Relaxed structures from a DFT study of an O vacancy near the interface of Si4O5N2 on Si(001)

They can include metastable forms and reference structures, such as a clean host or a free molecule. Learned potentials proposed many of the starting structures, and made any amorphous part.

A periodic cell (H6N22O53Si154, charge -2), relaxed in r2SCAN:
235
Lattice="11.5491 0 0 0 11.5491 0 -0.5436 -0.5228 28.8671" pbc="T T T"
O 10.894 7.269 0.171
O 0.379 11.343 0.33
O 3.29 11.317 0.344
Si 9.284 3.828 0.563
O 5.141 6.017 0.608
Si 4.934 11.246 0.636
Si 10.285 11.378 0.56
Si 2.208 3.574 0.721
Si 4.568 7.529 0.665
Si 5.179 3.277 0.835
Si 9.45 7.433 1.007
Si 2.269 7.583 1.027
Si 1.834 11.35 1.142
Si 9.554 1.775 1.817
O 5.549 8.064 1.853
Si 9.547 9.549 2.001
Si 5.478 1.449 2.141
Si 5.465 5.225 2.05
Si 1.801 5.535 2.064
Si 9.373 5.499 2.227
Si 1.841 1.82 2.263
Si 5.529 9.657 2.297
Si 1.811 9.416 2.393
Si 7.578 1.709 3.265
Si 11.344 1.846 3.418
Si 11.393 5.55 3.438
Si 7.388 5.588 3.423
Si 7.606 9.636 3.409
Si 3.656 5.56 3.533
Si 11.337 9.434 3.538
Si 3.7 1.709 3.651
Si 3.685 9.557 3.75
Si 7.489 3.633 4.737
Si 7.491 7.593 4.717
Si 7.576 -0.075 4.827
Si 11.349 7.481 4.832
Si 11.355 11.436 4.793
Si 3.694 3.674 4.926
Si 11.365 3.688 4.861
Si 3.697 7.51 4.894
Si 3.64 11.434 5.068
Si 9.399 7.52 6.149
Si 1.731 3.666 6.232
Si 5.642 3.657 6.219
Si 9.404 3.688 6.167
Si 1.729 7.52 6.199
Si 5.638 7.545 6.199
Si 5.656 11.414 6.234
Si 9.47 11.433 6.202
Si 1.66 11.422 6.261
Si 9.409 5.615 7.545
Si 1.7 9.463 7.544
Si 9.437 9.469 7.518
Si 1.712 1.77 7.614
Si 5.619 1.758 7.601
Si 9.446 1.784 7.578
Si 1.729 5.605 7.571
Si 5.642 5.606 7.55
Si 5.615 9.471 7.563
Si 3.668 1.744 8.919
Si 3.684 5.599 8.893
Si 7.523 5.618 8.949
Si 11.345 5.619 8.927
Si 3.642 9.482 8.875
Si 7.534 9.482 8.919
Si 11.349 9.477 8.913
Si 7.529 1.753 8.951
Si 11.357 1.771 8.964
Si 3.645 7.551 10.216
Si -0.185 -0.167 10.32
Si 3.648 -0.172 10.28
Si 7.517 -0.165 10.327
Si -0.183 3.688 10.3
Si 3.669 3.664 10.263
Si 7.512 3.677 10.282
Si -0.183 7.572 10.274
Si 7.523 7.569 10.278
Si 9.429 3.638 11.622
Si 1.758 3.651 11.647
Si 5.583 3.672 11.628
Si 1.756 7.544 11.63
Si 5.551 7.627 11.57
Si 9.453 7.597 11.629
Si 1.758 -0.172 11.688
Si 5.55 -0.166 11.657
Si 9.447 -0.16 11.691
Si 9.482 5.607 12.85
Si 5.538 5.684 12.841
Si 5.552 1.754 13.022
Si 1.748 5.589 12.964
Si 1.809 9.441 13.044
Si 1.719 1.752 13.076
Si 9.432 1.761 13.063
Si 5.561 9.482 13.051
Si 9.435 9.48 13.07
Si 7.514 5.741 14.051
Si -0.214 5.447 14.269
Si 3.696 5.686 14.3
Si 7.468 1.698 14.385
Si 3.658 1.81 14.438
Si -0.13 9.437 14.353
Si 7.473 9.59 14.427
Si -0.209 1.692 14.467
Si 3.698 9.482 14.521
Si 7.361 3.831 15.32
Si -0.117 7.403 15.508
Si 7.515 7.549 15.55
Si 3.627 3.822 15.73
Si 11.247 -0.274 15.801
Si 3.681 -0.081 15.844
Si -0.252 3.618 15.855
Si 3.735 7.491 15.864
Si 7.584 -0.126 15.955
Si 9.108 3.924 16.793
Si 5.638 4.444 16.809
Si 9.486 7.176 16.753
H 1.64 1.696 16.942
Si 5.787 6.807 16.937
Si 1.683 6.915 16.929
Si 1.643 0.197 17.01
Si 1.729 4.4 17.054
Si 5.584 -0.021 17.288
Si 9.522 0.09 17.388
N 9.305 5.523 17.398
O 8.382 2.901 17.897
O 1.378 7.886 18.226
O 5.357 10.133 18.193
N 5.715 1.356 18.43
O 6.041 3.961 18.358
N 9.736 7.751 18.393
O 2.087 3.748 18.52
O 6.303 7.022 18.486
O 9.472 10.408 18.517
Si 6.952 2.633 18.643
Si 9.701 6.118 18.934
Si 1.796 0.062 19.356
O 11.135 5.565 19.442
Si 9.371 9.077 19.404
Si 4.41 10.008 19.533
N 3.55 -0.036 19.564
O 3.413 8.722 19.557
Si 1.798 8.459 19.681
Si 4.57 1.356 19.787
Si 7.144 7.143 19.872
N 1.11 1.585 19.977
Si 1.991 3.104 20.016
N 7.788 8.747 20.014
N 1.187 10.063 20.049
N 8.489 6.002 20.115
O 7.417 2.373 20.159
N 3.561 2.606 20.579
O 1.334 7.202 20.692
Si 0.454 5.779 20.802
O 10.342 9.15 20.754
O 5.4 9.784 20.799
O 7.596 -0.25 20.884
O 1.385 4.415 20.905
H 6.144 6.909 20.916
O 10.784 0.148 21.108
Si 7 9.812 21.081
Si -0.083 10.259 21.201
N 5.379 1.163 21.349
Si 7.057 1.237 21.277
O 10.253 2.587 21.263
Si 0.071 1.577 21.477
Si 8.996 5.699 21.723
N 10.739 5.903 22.026
H 2.952 0.518 22.068
Si 3.886 1.641 22.063
O 8.522 4.257 22.281
Si 9.171 2.777 22.438
O 7.908 1.744 22.55
O 8.106 6.779 22.551
O 7.254 9.315 22.624
O 0.595 10.229 22.707
Si 7.199 7.856 23.316
O 5.614 7.436 23.379
O 3.959 2.055 23.654
Si 10.947 6.181 23.714
H 1.097 4.606 23.795
O 9.89 2.598 23.876
O 10.814 7.759 24.109
Si 0.957 10.908 24.151
H 7.05 4.413 24.325
N 0.835 5.443 24.307
O 2.447 -0.019 24.401
O 3.198 8.116 24.353
O 9.627 5.573 24.464
O -0.101 0.493 24.615
Si 4.676 7.526 24.692
Si 3.548 1.063 24.907
N 7.8 7.77 24.927
Si 10.437 1.667 25.051
N 7.084 4.973 25.167
N 0.85 9.527 25.188
Si 8.359 6.111 25.311
O 4.866 0.266 25.437
O 4.571 6.043 25.388
Si 10.894 8.771 25.379
O 9.743 9.9 25.487
Si 2.159 8.521 25.557
O 9.208 0.933 25.824
N 5.347 8.629 25.833
Si 1.317 5.547 25.959
Si 7.028 8.841 26.044
N 7.24 10.562 26.046
O 3.018 1.971 26.146
O -0.416 2.707 26.069
Si 5.711 5.158 26.167
O 1.768 7.079 26.2
Si 8.87 10.991 26.323
O 2.449 4.484 26.426
Si 5.893 -0.075 26.657
O 2.93 9.361 26.695
N 5.076 3.689 26.806
O 10.866 7.918 26.754
N 8.843 6.171 26.943
Si 3.382 3.3 27.025
N -0.018 5.25 27.021
Si 4.431 9.1 27.188
O 6.451 1.304 27.31
Si -0.392 3.612 27.389
O 6.271 6.035 27.428
Si 10.435 6.507 27.429
O 7.416 8.386 27.565
Si 6.05 2.759 27.933
Si 7.603 6.802 27.95
N 5.074 10.54 27.895
O 9.157 10.889 27.92
O 4.375 7.885 28.239
O 0.673 2.863 28.328
O 9.831 3.59 28.279
O 7.396 3.446 28.507
H 1.199 7.288 28.538
N 3.173 2.993 28.746

A periodic cell (H6N22O53Si154, charge +1, net moment 1 μB), relaxed in r2SCAN:
235
Lattice="11.5491 0 0 0 11.5491 0 -0.5436 -0.5228 28.8671" pbc="T T T"
O 10.907 7.314 0.171
O 3.305 11.326 0.328
O 0.397 11.355 0.309
Si 10.304 11.406 0.534
Si 9.296 3.847 0.565
O 5.143 6.029 0.586
Si 4.946 11.263 0.636
Si 2.216 3.575 0.706
Si 4.569 7.542 0.651
Si 5.199 3.286 0.836
Si 9.465 7.457 1.02
Si 2.273 7.591 1.023
Si 1.849 11.356 1.128
Si 9.563 1.791 1.808
O 5.57 8.078 1.82
Si 5.475 5.244 2.032
Si 1.805 5.538 2.047
Si 9.554 9.579 1.985
Si 5.49 1.46 2.141
Si 1.847 1.825 2.249
Si 9.386 5.515 2.226
Si 5.541 9.665 2.284
Si 1.818 9.425 2.382
Si 7.59 1.717 3.26
Si 11.353 1.854 3.409
Si 7.394 5.602 3.409
Si 11.405 5.556 3.43
Si 7.615 9.65 3.397
Si 3.663 5.564 3.514
Si 11.343 9.448 3.523
Si 3.705 1.717 3.639
Si 3.694 9.56 3.735
Si 7.498 3.645 4.723
Si 7.5 7.604 4.7
Si 7.585 -0.068 4.818
Si 11.356 7.491 4.813
Si 11.363 11.443 4.78
Si 3.703 3.682 4.911
Si 11.374 3.695 4.851
Si 3.704 7.512 4.875
Si 3.647 11.437 5.051
Si 9.406 7.523 6.132
Si 1.741 3.67 6.217
Si 5.649 3.662 6.202
Si 9.412 3.692 6.153
Si 1.737 7.523 6.178
Si 5.645 7.548 6.179
Si 1.668 11.425 6.244
Si 5.662 11.418 6.218
Si 9.479 11.435 6.189
Si 5.651 5.612 7.534
Si 9.415 5.617 7.529
Si 1.708 9.463 7.522
Si 5.621 9.472 7.543
Si 9.445 9.468 7.502
Si 1.72 1.773 7.594
Si 5.628 1.761 7.581
Si 9.454 1.786 7.561
Si 1.737 5.61 7.553
Si 3.675 1.747 8.894
Si 7.537 1.751 8.93
Si 11.365 1.769 8.944
Si 3.69 5.604 8.875
Si 7.53 5.616 8.934
Si 11.353 5.615 8.906
Si 3.648 9.481 8.852
Si 7.539 9.477 8.898
Si 11.359 9.47 8.892
Si 3.654 -0.171 10.249
Si 3.677 3.665 10.237
Si 3.649 7.556 10.201
Si -0.174 -0.173 10.292
Si 7.522 -0.169 10.3
Si -0.176 3.684 10.278
Si 7.519 3.671 10.263
Si -0.173 7.566 10.252
Si 7.528 7.566 10.26
Si 5.552 -0.17 11.624
Si 1.769 3.65 11.619
Si 9.437 3.636 11.6
Si 5.587 3.667 11.604
Si 1.759 7.53 11.618
Si 5.556 7.608 11.555
Si 9.462 7.583 11.604
Si 1.768 -0.177 11.659
Si 9.455 -0.172 11.657
Si 9.487 5.599 12.832
Si 5.547 5.667 12.832
Si 1.74 1.746 13.04
Si 5.548 1.743 12.99
Si 9.438 1.746 13.025
Si 1.768 5.575 12.951
Si 1.818 9.439 13.02
Si 5.545 9.475 13.012
Si 9.442 9.471 13.037
Si 7.524 5.723 14.037
Si -0.202 5.45 14.238
Si 7.472 1.708 14.339
Si 3.712 5.662 14.297
Si -0.125 9.404 14.325
Si -0.197 1.721 14.416
Si 3.664 1.812 14.423
Si 7.463 9.521 14.366
Si 3.697 9.451 14.507
Si 7.379 3.816 15.311
Si -0.119 7.384 15.511
Si 7.516 7.518 15.555
Si -0.213 -0.262 15.738
Si 3.655 3.802 15.744
Si 3.687 -0.096 15.815
Si -0.233 3.627 15.819
Si 7.451 -0.161 15.859
Si 3.751 7.467 15.857
Si 9.484 7.143 16.749
Si 9.131 3.873 16.774
Si 5.678 4.417 16.813
Si 5.792 6.78 16.944
Si 1.698 6.901 16.904
Si 9.417 10.677 16.914
Si 1.675 0.205 17.013
H 1.641 1.702 17.047
Si 1.738 4.401 17.02
Si 5.549 -0.06 17.293
N 9.306 5.471 17.414
O 8.472 2.715 17.843
O 1.399 7.847 18.233
O 5.354 10.101 18.208
O 6.155 3.912 18.347
N 5.73 1.315 18.431
N 9.756 7.712 18.403
O 2.022 3.748 18.527
O 6.299 7.003 18.5
Si 7.019 2.559 18.607
O 9.499 10.41 18.555
Si 9.705 6.075 18.938
Si 1.868 -0.059 19.329
Si 9.368 9.013 19.419
O 11.139 5.511 19.467
N 3.573 -0.066 19.6
O 3.425 8.696 19.597
Si 4.442 9.962 19.562
Si 1.823 8.389 19.683
Si 4.591 1.345 19.775
Si 7.138 7.106 19.883
N 1.105 1.581 20.014
Si 2.028 3.171 20.02
N 7.791 8.719 20.023
N 1.189 10.017 20.044
O 7.496 2.297 20.13
N 8.498 5.981 20.127
N 3.546 2.581 20.557
Si -0.383 1.474 20.697
O 1.345 7.162 20.708
Si 0.436 5.764 20.831
O 10.355 9.084 20.769
O 5.419 9.772 20.83
O 7.612 -0.278 20.894
H 6.144 6.879 20.933
O 10.64 0.036 21.005
O 1.361 4.367 20.969
Si 7.021 9.779 21.109
O 10.214 2.622 21.179
Si -0.066 10.169 21.202
N 5.392 1.182 21.335
Si 7.073 1.204 21.267
Si 9.002 5.724 21.74
N 10.743 5.888 22.045
H 2.905 0.589 22.062
Si 3.916 1.653 22.073
O 8.529 4.256 22.266
O 7.942 1.718 22.538
Si 9.138 2.797 22.467
O 8.108 6.788 22.552
O 7.297 9.315 22.642
O 0.593 10.372 22.665
O 5.632 7.451 23.38
Si 7.214 7.859 23.352
O 3.973 2.075 23.643
O 10.052 2.58 23.749
Si 10.955 6.194 23.741
H 1.244 4.746 23.762
O 10.808 7.785 24.067
Si 1.006 10.921 24.177
H 7.018 4.47 24.309
N 0.851 5.486 24.327
O 3.213 8.12 24.342
O 2.497 -0.005 24.367
O 0.001 0.597 24.504
O 9.629 5.579 24.463
Si 4.692 7.536 24.701
Si 3.587 1.08 24.926
N 7.827 7.78 24.944
Si 10.487 1.694 25.033
N 0.866 9.528 25.143
N 7.093 4.986 25.174
Si 8.368 6.116 25.34
O 4.908 0.295 25.426
O 4.584 6.05 25.38
Si 10.894 8.784 25.354
O 9.781 9.948 25.434
Si 2.188 8.534 25.554
O 9.234 0.942 25.71
N 5.363 8.644 25.831
O -0.433 2.761 26.039
Si 1.342 5.577 25.988
N 7.264 10.576 26.034
O 3.022 1.994 26.129
Si 7.042 8.854 26.061
Si 5.717 5.171 26.182
O 1.794 7.111 26.221
Si 8.89 11.016 26.289
O 2.469 4.502 26.42
Si 5.924 -0.057 26.667
O 10.867 7.932 26.718
O 2.949 9.421 26.655
N 5.089 3.696 26.803
Si 3.397 3.316 27.037
N -0.006 5.278 27.021
N 8.856 6.178 26.959
Si 4.439 9.128 27.184
O 6.489 1.324 27.299
Si -0.376 3.639 27.392
O 6.282 6.06 27.427
Si 10.446 6.532 27.438
O 7.436 8.403 27.575
Si 6.073 2.773 27.938
N 5.093 10.561 27.888
O 9.207 10.958 27.873
Si 7.613 6.816 27.972
O 4.347 7.903 28.214
O 0.711 2.868 28.279
O 9.857 3.599 28.285
O 7.418 3.473 28.491
H 1.207 7.299 28.534
N 3.19 2.995 28.744

A periodic cell (H6N22O53Si154), relaxed in r2SCAN:
235
Lattice="11.5491 0 0 0 11.5491 0 -0.5436 -0.5228 28.8671" pbc="T T T"
O 10.916 7.293 0.158
O 3.308 11.329 0.319
O 0.401 11.355 0.293
Si 10.306 11.426 0.488
Si 2.19 3.559 0.638
Si 9.302 3.845 0.561
O 5.152 6.029 0.588
Si 4.576 7.541 0.648
Si 4.951 11.257 0.619
Si 5.193 3.287 0.82
Si 9.473 7.452 0.999
Si 2.275 7.593 1.008
Si 1.85 11.355 1.115
Si 9.564 1.794 1.807
O 5.557 8.077 1.835
Si 5.472 5.239 2.032
Si 1.793 5.528 2.012
Si 9.556 9.586 1.953
Si 5.487 1.462 2.131
Si 1.838 1.833 2.225
Si 9.382 5.519 2.222
Si 5.538 9.668 2.282
Si 1.822 9.427 2.374
Si 7.585 1.726 3.261
Si 11.356 1.864 3.409
Si 7.393 5.607 3.412
Si 11.406 5.564 3.424
Si 7.62 9.657 3.386
Si 3.649 5.564 3.5
Si 11.341 9.461 3.509
Si 3.697 1.731 3.626
Si 3.692 9.572 3.736
Si 7.498 3.655 4.735
Si 7.501 7.614 4.702
Si 7.585 -0.061 4.817
Si 11.358 7.505 4.81
Si 11.366 11.453 4.782
Si 3.701 3.692 4.914
Si 11.381 3.709 4.858
Si 3.7 7.518 4.871
Si 3.643 11.454 5.049
Si 9.41 7.538 6.136
Si 9.48 -0.1 6.192
Si 1.749 3.69 6.238
Si 5.645 3.681 6.218
Si 9.418 3.707 6.163
Si 1.738 7.541 6.188
Si 5.642 7.562 6.183
Si 5.659 11.433 6.221
Si 1.67 -0.108 6.255
Si 9.423 5.637 7.542
Si 1.713 9.482 7.539
Si 9.449 9.485 7.511
Si 1.728 1.788 7.615
Si 5.628 1.774 7.596
Si 9.459 1.8 7.571
Si 1.749 5.636 7.583
Si 5.65 5.636 7.558
Si 5.62 9.489 7.553
Si 3.683 1.762 8.927
Si 7.541 1.768 8.945
Si 3.7 5.646 8.927
Si 11.358 5.641 8.931
Si 3.653 9.504 8.877
Si 7.542 9.499 8.911
Si 11.361 9.494 8.908
Si 11.368 1.788 8.962
Si 7.539 5.64 8.953
Si -0.17 -0.152 10.318
Si 3.665 -0.159 10.292
Si 7.531 -0.151 10.324
Si -0.17 3.704 10.299
Si 3.691 3.686 10.27
Si 7.528 3.691 10.279
Si -0.17 7.597 10.28
Si 3.664 7.611 10.271
Si 7.54 7.594 10.285
Si 1.775 3.67 11.643
Si 5.608 3.692 11.637
Si 9.442 3.654 11.624
Si 9.469 7.624 11.64
Si 5.596 7.669 11.62
Si 1.768 -0.16 11.696
Si 5.574 -0.152 11.669
Si 9.461 -0.144 11.691
Si 1.745 7.581 11.674
Si 9.485 5.627 12.844
Si 5.549 5.702 12.857
Si 5.579 1.764 13.028
Si 1.761 5.6 12.97
Si 1.753 1.766 13.068
Si 9.449 1.771 13.066
Si 1.794 9.487 13.109
Si 5.631 9.534 13.122
Si 9.457 9.512 13.094
Si 7.527 5.78 14.057
Si -0.212 5.465 14.252
Si 3.702 5.678 14.314
Si 7.495 1.718 14.406
Si 3.686 1.816 14.441
Si -0.178 1.727 14.451
Si -0.163 9.472 14.45
Si 3.725 9.462 14.527
Si 7.571 9.645 14.541
Si 7.342 3.856 15.297
Si -0.122 7.389 15.534
Si 7.536 7.56 15.599
Si 3.767 -0.103 15.811
Si -0.257 3.634 15.832
Si 3.623 3.81 15.752
Si -0.212 -0.168 15.882
Si 3.741 7.479 15.877
Si 7.671 -0.001 16.113
Si 9.077 3.866 16.765
Si 5.636 4.448 16.803
Si 9.493 7.098 16.782
Si 1.689 6.882 16.924
Si 1.778 0.163 17.011
Si 5.787 6.803 16.952
H 1.8 1.662 17.072
Si 1.708 4.38 17.058
Si 5.602 -0.045 17.32
N 9.289 5.44 17.413
Si 9.725 0.097 17.689
O 8.359 2.759 17.835
O 1.37 7.829 18.236
O 5.37 10.107 18.217
O 6.069 3.953 18.345
N 5.653 1.344 18.437
N 9.777 7.642 18.423
O 1.963 3.715 18.545
O 6.282 6.979 18.513
O 9.546 10.252 18.53
Si 6.915 2.594 18.619
Si 9.7 6.013 18.95
Si 1.835 -0.085 19.336
O 11.128 5.438 19.457
Si 9.405 8.933 19.45
N 3.552 -0.12 19.613
O 3.418 8.65 19.564
Si 4.427 9.927 19.554
Si 1.81 8.352 19.693
Si 4.523 1.311 19.789
Si 10.787 1.254 19.921
N 0.989 1.46 19.876
Si 7.139 7.066 19.889
Si 1.877 3.013 20.008
N 7.805 8.669 20.016
O 7.383 2.32 20.132
N 8.482 5.925 20.124
N 1.184 9.967 20.054
N 3.435 2.494 20.56
O 1.365 7.076 20.683
O 7.54 -0.301 20.814
O 10.093 2.444 20.817
Si 0.439 5.684 20.818
O 10.384 8.985 20.799
O 5.408 9.693 20.819
O 10.585 -0.042 20.877
H 6.146 6.843 20.939
O 1.293 4.261 20.97
Si 7.012 9.739 21.074
Si -0.101 10.176 21.183
N 5.341 1.159 21.348
Si 7.022 1.18 21.251
Si 9.012 5.634 21.728
N 10.745 5.864 22.028
H 2.87 0.505 22.091
Si 3.844 1.599 22.07
Si 9.252 2.641 22.221
O 8.641 4.134 22.201
O 7.982 1.644 22.466
O 8.091 6.673 22.565
O 7.321 9.262 22.605
O 0.537 10.39 22.669
Si 7.23 7.807 23.319
O 5.641 7.426 23.366
O 10.201 2.417 23.505
O 3.924 2.047 23.638
H 1.24 4.712 23.739
Si 10.957 6.159 23.716
O 10.797 7.745 24.068
Si 1.012 10.894 24.164
H 7.076 4.373 24.341
N 0.861 5.463 24.303
O 3.229 8.095 24.333
O 2.524 -0.077 24.374
O 9.646 5.53 24.458
O 0.07 0.562 24.639
Si 4.708 7.516 24.686
Si 3.581 1.042 24.914
Si 10.491 1.676 24.912
N 7.836 7.748 24.921
N 0.878 9.484 25.119
N 7.108 4.953 25.168
Si 8.385 6.085 25.317
Si 10.905 8.757 25.337
O 4.924 0.284 25.413
O 4.6 6.033 25.374
O 9.791 9.922 25.422
Si 2.198 8.505 25.539
O 9.208 0.931 25.57
N 5.38 8.626 25.818
O 10.988 2.806 25.946
Si 1.349 5.551 25.958
Si 7.062 8.837 26.032
N 7.276 10.56 26.019
O 3.031 1.952 26.133
Si 5.732 5.149 26.166
O 1.81 7.08 26.21
Si 8.904 11.029 26.227
O 2.477 4.472 26.385
Si 5.936 -0.072 26.649
O 10.879 7.92 26.716
O 2.959 9.383 26.652
N 5.097 3.676 26.79
N 8.87 6.157 26.942
Si 3.402 3.29 27.009
N 0.004 5.26 27.001
Si 4.455 9.109 27.169
O 6.496 1.305 27.299
Si -0.4 3.618 27.329
O 6.294 6.04 27.414
Si 10.46 6.515 27.421
O 7.457 8.387 27.55
O 9.236 11.035 27.82
Si 6.079 2.759 27.925
Si 7.627 6.801 27.946
N 5.1 10.548 27.875
O 0.723 2.832 28.177
O 4.38 7.897 28.218
O 9.888 3.589 28.307
O 7.429 3.456 28.478
H 1.211 7.317 28.521
N 3.188 2.991 28.724

A periodic cell (H6N22O53Si154, charge -1, net moment 1 μB), relaxed in r2SCAN:
235
Lattice="11.5491 0 0 0 11.5491 0 -0.5436 -0.5228 28.8671" pbc="T T T"
O 10.903 7.316 0.173
O 3.296 11.324 0.339
O 0.387 11.351 0.317
Si 10.292 11.406 0.528
Si 9.29 3.852 0.585
O 5.14 6.03 0.6
Si 4.94 11.26 0.637
Si 2.211 3.575 0.696
Si 4.565 7.541 0.66
Si 5.2 3.292 0.839
Si 9.46 7.455 1.016
Si 2.267 7.59 1.027
Si 1.839 11.354 1.135
Si 9.555 1.787 1.815
O 5.558 8.077 1.836
Si 5.469 5.244 2.046
Si 1.794 5.535 2.048
Si 9.545 9.577 1.987
Si 5.483 1.461 2.142
Si 1.838 1.827 2.248
Si 9.369 5.522 2.239
Si 5.531 9.666 2.294
Si 1.811 9.423 2.39
Si 7.581 1.713 3.268
Si 11.346 1.849 3.415
Si 7.384 5.605 3.427
Si 11.394 5.553 3.435
Si 7.607 9.648 3.407
Si 3.651 5.56 3.52
Si 11.334 9.445 3.53
Si 3.696 1.714 3.641
Si 3.685 9.558 3.746
Si 7.492 3.642 4.732
Si 7.491 7.603 4.717
Si 7.576 -0.07 4.831
Si 11.348 7.486 4.822
Si 11.357 11.44 4.791
Si 3.694 3.677 4.918
Si 11.366 3.692 4.856
Si 3.695 7.507 4.884
Si 3.639 11.437 5.06
Si 9.4 7.518 6.145
Si 1.732 3.664 6.224
Si 5.643 3.659 6.21
Si 9.406 3.686 6.163
Si 1.728 7.514 6.189
Si 5.635 7.543 6.193
Si 5.652 11.416 6.234
Si 9.472 11.431 6.202
Si 1.663 11.42 6.258
Si 5.644 5.604 7.549
Si 9.409 5.609 7.543
Si 1.701 9.454 7.533
Si 9.438 9.463 7.516
Si 1.713 1.771 7.608
Si 5.621 1.764 7.596
Si 9.448 1.783 7.575
Si 1.73 5.599 7.567
Si 5.612 9.466 7.556
Si 7.53 1.748 8.947
Si 3.669 1.757 8.91
Si 3.683 5.589 8.892
Si 11.346 5.603 8.924
Si 3.64 9.467 8.866
Si 7.531 9.469 8.913
Si 11.354 9.461 8.905
Si 11.359 1.763 8.96
Si 7.524 5.605 8.95
Si 3.652 -0.172 10.241
Si 3.642 7.537 10.218
Si -0.178 -0.182 10.306
Si 7.517 -0.176 10.313
Si -0.182 3.674 10.303
Si 3.668 3.665 10.28
Si 7.513 3.664 10.289
Si -0.18 7.556 10.267
Si 7.523 7.556 10.276
Si 5.539 -0.18 11.625
Si 9.432 3.618 11.628
Si 5.587 3.659 11.645
Si 1.751 7.517 11.636
Si 5.55 7.584 11.571
Si 9.457 7.57 11.622
Si 1.778 -0.167 11.654
Si 9.45 -0.186 11.673
Si 1.752 3.657 11.664
Si 9.485 5.586 12.853
Si 5.559 5.661 12.882
Si 5.544 1.715 13.011
Si 1.726 5.584 13.011
Si 1.84 9.449 12.998
Si 5.533 9.462 13.004
Si 1.732 1.735 13.064
Si 9.434 1.723 13.052
Si 9.434 9.457 13.055
Si 7.548 5.68 14.089
Si -0.254 5.453 14.32
Si 3.698 5.657 14.319
Si -0.086 9.423 14.294
Si 7.462 1.632 14.361
Si -0.2 1.712 14.447
Si 3.659 1.802 14.447
Si 7.426 9.461 14.369
Si 3.698 9.437 14.514
Si 7.391 3.744 15.31
Si -0.118 7.432 15.524
Si 7.593 7.471 15.596
Si -0.23 -0.277 15.754
Si 3.668 -0.117 15.827
Si 3.645 3.803 15.768
Si 7.471 -0.245 15.889
Si -0.275 3.608 15.868
Si 3.766 7.454 15.881
Si 9.557 8.082 16.734
Si 5.699 4.393 16.804
Si 9.081 3.75 16.852
Si 1.691 6.922 16.933
Si 1.661 0.176 17.04
H 1.647 1.674 17.002
Si 1.712 4.392 17.049
Si 5.832 6.764 16.961
Si 9.441 10.468 16.955
Si 5.529 -0.106 17.311
N 9.163 5.247 17.508
O 8.354 2.455 17.728
O 1.385 7.898 18.235
O 5.3 10.067 18.231
O 6.142 3.852 18.324
N 5.675 1.266 18.447
N 9.724 7.771 18.44
O 2.013 3.731 18.535
O 6.263 7.02 18.527
Si 6.972 2.474 18.587
O 9.479 10.439 18.634
Si 9.648 6.075 18.816
Si 1.814 0.001 19.384
O 11.115 5.601 19.416
Si 9.351 9.047 19.517
N 3.534 -0.065 19.632
O 3.38 8.703 19.645
Si 4.39 9.969 19.595
Si 1.769 8.429 19.709
Si 4.551 1.337 19.801
Si 7.132 7.124 19.898
N 1.08 1.553 20.019
Si 1.951 3.111 20.03
O 7.454 2.297 20.118
N 8.502 6.052 20.118
N 7.752 8.746 20.063
N 1.142 10.048 20.069
Si 10.889 1.486 20.189
N 3.511 2.583 20.574
O 1.32 7.179 20.71
Si 0.405 5.775 20.781
O 7.572 -0.266 20.937
O 1.321 4.379 20.933
H 6.137 6.887 20.949
O 10.321 9.129 20.864
O 5.375 9.787 20.864
O 10.625 0.113 21.017
O 10.238 2.643 21.141
Si 6.975 9.798 21.138
Si -0.119 10.277 21.221
Si 7.059 1.232 21.285
N 5.373 1.202 21.361
Si 9.001 5.729 21.703
N 10.736 5.902 22.032
H 2.898 0.591 22.105
Si 3.888 1.671 22.081
O 8.552 4.267 22.257
Si 9.201 2.799 22.389
O 7.955 1.756 22.525
O 8.113 6.771 22.581
O 7.253 9.316 22.675
O 0.561 10.403 22.7
Si 7.207 7.846 23.346
O 5.625 7.425 23.395
O 3.954 2.094 23.663
O 10.047 2.59 23.739
H 1.288 4.802 23.723
Si 10.95 6.192 23.715
O 10.804 7.78 24.077
Si 0.985 10.942 24.185
H 7.048 4.441 24.325
N 0.846 5.485 24.324
O 2.487 -0.006 24.398
O 3.208 8.117 24.355
O 9.649 5.579 24.489
O 0.002 0.605 24.603
Si 4.686 7.53 24.706
Si 3.574 1.087 24.926
Si 10.454 1.712 25.015
N 7.816 7.774 24.95
N 7.098 4.981 25.179
N 0.859 9.535 25.157
Si 8.374 6.116 25.331
Si 10.892 8.786 25.35
O 4.897 0.301 25.436
O 4.579 6.047 25.399
O 9.769 9.943 25.44
Si 2.175 8.538 25.557
O 9.199 0.948 25.698
N 5.356 8.64 25.838
Si 1.335 5.578 25.976
N 7.253 10.572 26.043
O 11.037 2.777 26.063
Si 7.037 8.85 26.059
O 3.022 1.992 26.15
Si 5.723 5.169 26.18
O 1.788 7.111 26.229
Si 8.882 11.023 26.277
O 2.467 4.508 26.427
Si 5.914 -0.06 26.666
O 10.859 7.942 26.727
O 2.941 9.41 26.671
N 5.091 3.696 26.81
Si 3.395 3.32 27.036
N -0.004 5.286 27.027
N 8.853 6.178 26.962
Si 4.433 9.122 27.187
O 6.477 1.315 27.315
Si -0.387 3.652 27.399
O 6.279 6.052 27.437
Si 10.443 6.538 27.434
O 7.426 8.402 27.58
Si 6.074 2.772 27.937
N 5.085 10.556 27.894
O 9.202 10.97 27.869
Si 7.611 6.815 27.966
O 4.35 7.903 28.229
O 0.721 2.869 28.26
O 9.891 3.643 28.362
O 7.435 3.458 28.478
H 1.204 7.305 28.538
N 3.193 3.003 28.751
